Relaxed surfaces of V3In2Cl8 (C2/m)

Miller indices refer to the conventional cell with roughly a = 15.8 Å, b = 7.2 Å, c = 6.2 Å, beta = 106.5°. A slab's termination, or an adsorbate's site, needn't be the most stable one. Unless it was free, the lattice is the bulk crystal's, which may come from another functional.

A (20-1) slab (32 Cl, 8 In and 12 V atoms), relaxed in r2SCAN+rVV10 with the first 16 atoms held:
52
Lattice="9.2994 0 0 -3.6911 13.3129 0 0 0 25.956" pbc="T T F"
V 4.515 0.014 11.619
V 5.946 3.412 11.62
V 7.319 6.671 11.619
V -0.549 10.069 11.62
In 9.068 0.095 12.784
Cl 2.55 0.962 12.772
Cl 3.896 4.157 12.773
In 2.573 6.752 12.784
Cl 5.354 7.618 12.772
Cl -2.599 10.813 12.773
Cl 7.469 4.689 13.077
Cl 0.974 11.346 13.077
Cl 5.899 1.431 13.184
Cl -0.596 8.088 13.184
V 3.874 2.284 14.366
V 6.678 8.941 14.366
Cl 6.818 2.942 7.307
In 5.597 5.483 7.321
Cl -1.03 6.377 7.304
Cl 0.323 9.599 7.307
In -0.899 12.139 7.321
Cl 1.774 13.034 7.304
In 0.14 3.859 8.365
In 2.945 10.516 8.365
V 6.427 1.21 8.988
V -0.068 7.867 8.988
Cl 4.467 2.034 10.103
Cl 5.845 5.373 10.123
Cl -2.028 8.691 10.103
Cl -0.65 12.03 10.123
Cl 7.939 2.459 10.46
Cl 0.093 5.911 10.459
Cl 1.444 9.116 10.46
Cl 2.897 12.568 10.459
Cl 1.811 3.153 15.444
Cl 4.615 9.809 15.444
Cl 2.911 6.608 15.693
Cl -3.584 13.264 15.693
Cl 3.872 0.413 15.962
Cl 5.213 3.592 15.962
In 7.862 4.524 15.98
Cl 6.676 7.069 15.962
Cl -1.283 10.249 15.962
In 1.367 11.18 15.98
V 1.833 1.15 17.012
V 3.259 4.536 17.012
V 4.637 7.807 17.012
V 6.063 11.192 17.012
Cl 2.808 2.733 18.553
Cl 4.378 5.99 18.579
Cl 5.612 9.389 18.553
Cl -2.117 12.646 18.579

A (001) slab (32 Cl, 8 In and 12 V atoms), relaxed in r2SCAN+rVV10 with the first 24 atoms held:
52
Lattice="8.6518 0 0 -2.6246 13.1286 0 0 0 25.069" pbc="T T F"
Cl 3.907 6.153 10.578
Cl -1.732 12.718 10.578
Cl 2.349 2.894 10.782
Cl 5.363 9.459 10.782
V 3.127 0.592 11.19
V 4.603 3.806 11.19
V 6.141 7.156 11.19
V -1.036 10.37 11.19
Cl 5.381 1.503 11.599
Cl -0.258 8.067 11.599
Cl 6.837 4.808 11.803
Cl 1.199 11.372 11.803
In 7.563 0.5 13.266
In 1.925 7.065 13.266
Cl 2.397 0.806 13.537
Cl 3.964 4.22 13.537
Cl 5.411 7.37 13.537
Cl -1.675 10.784 13.537
V 6.158 5.12 14.184
V 0.52 11.684 14.184
Cl 6.905 2.869 14.83
Cl -0.3 6.019 14.83
Cl 1.267 9.433 14.83
Cl 2.714 12.583 14.83
In 6.679 0.909 7.122
In 1.041 7.473 7.122
Cl 0.774 1.485 7.481
Cl 2.386 5.013 7.487
Cl 3.787 8.05 7.481
Cl 5.4 11.577 7.487
V 4.551 5.858 8.303
V -1.088 12.422 8.303
Cl 3.755 0.192 8.813
Cl 5.311 3.589 8.812
Cl 6.769 6.757 8.813
Cl -0.328 10.153 8.812
In 0.218 3.87 9.114
In 3.232 10.434 9.114
In 1.716 3.185 15.27
In 4.73 9.749 15.27
Cl 5.454 5.443 16.588
Cl -0.185 12.007 16.588
Cl 3.909 2.178 16.965
Cl -1.729 8.742 16.965
V 6.195 3.081 17.106
V -0.924 6.42 17.106
V 0.557 9.646 17.106
V 2.09 12.984 17.106
Cl 6.808 0.847 17.829
Cl 1.17 7.412 17.829
Cl -0.427 4.171 17.906
Cl 2.587 10.735 17.906

A (11-1) slab (48 Cl, 12 In and 18 V atoms), relaxed in r2SCAN+rVV10 with the first 34 atoms held:
78
Lattice="9.2994 0 0 1.7343 15.5656 0 0 0 29.2858" pbc="T T F"
Cl 4.037 2.879 12.008
In 1.411 7.348 11.977
Cl 9.554 10.662 12.008
In 6.928 15.131 11.977
Cl 7.975 0.187 12.581
In 6.818 3.501 12.611
Cl 4.193 7.97 12.581
In 3.036 11.284 12.611
Cl 2.025 0.23 13.204
Cl 7.542 8.012 13.204
V 2.072 2.737 13.493
V 7.589 10.52 13.493
Cl 1.922 5.17 13.859
Cl 7.438 12.952 13.859
Cl 5.495 5.333 14.45
Cl 1.712 13.115 14.45
V 0 0 14.643
V 5.517 7.783 14.643
Cl 9.321 2.45 14.836
Cl 5.539 10.233 14.836
Cl 3.595 2.613 15.427
Cl 9.112 10.396 15.427
V 3.445 5.046 15.793
V 8.962 12.829 15.793
Cl 3.492 7.553 16.082
Cl 9.008 15.336 16.082
In 7.998 4.282 16.675
Cl 6.841 7.595 16.705
In 4.215 12.064 16.675
Cl 3.058 15.378 16.705
In 4.106 0.435 17.308
Cl 1.48 4.904 17.278
In 9.622 8.217 17.308
Cl 6.997 12.686 17.278
In 7.527 2.793 7.231
Cl 7.007 5.608 7.469
In 9.82 6.339 7.822
Cl 0.927 3.539 8.086
Cl 4.706 3.329 8.547
Cl 10.138 11.225 8.515
V 5.037 5.713 8.976
Cl 4.842 8.138 9.039
Cl 8.353 0.362 9.175
V 10.072 13.517 9.229
Cl 2.611 0.665 9.672
Cl 8.244 8.408 9.694
Cl 7.806 13.212 9.839
V 2.641 3.094 9.925
V 8.267 10.805 10.007
Cl 2.8 5.584 10.067
Cl 2.558 13.493 10.763
Cl 6.484 5.682 10.874
V 0.648 0.384 11.084
V 6.189 8.096 11.068
Cl 0.665 2.866 11.437
Cl 6.204 10.586 11.375
Cl 4.852 4.917 17.849
Cl 10.346 12.762 17.911
V 4.868 7.399 18.202
V 10.362 15.253 18.218
Cl 8.332 2.101 18.412
Cl 4.691 9.855 18.525
Cl 2.716 2.199 19.218
V 8.283 12.543 19.279
V 2.876 4.688 19.361
Cl 8.743 10.136 19.448
Cl 2.904 7.117 19.613
Cl 8.306 14.94 19.592
Cl 6.462 7.421 20.112
V 6.478 9.832 20.057
Cl 2.409 15.209 20.246
V 0.48 2.069 20.31
Cl 0.812 4.453 20.739
Cl 6.412 12.124 20.771
Cl 4.589 4.244 21.199
In 4.999 1.442 21.465
Cl 7.81 2.174 21.818
In 7.29 4.989 22.053
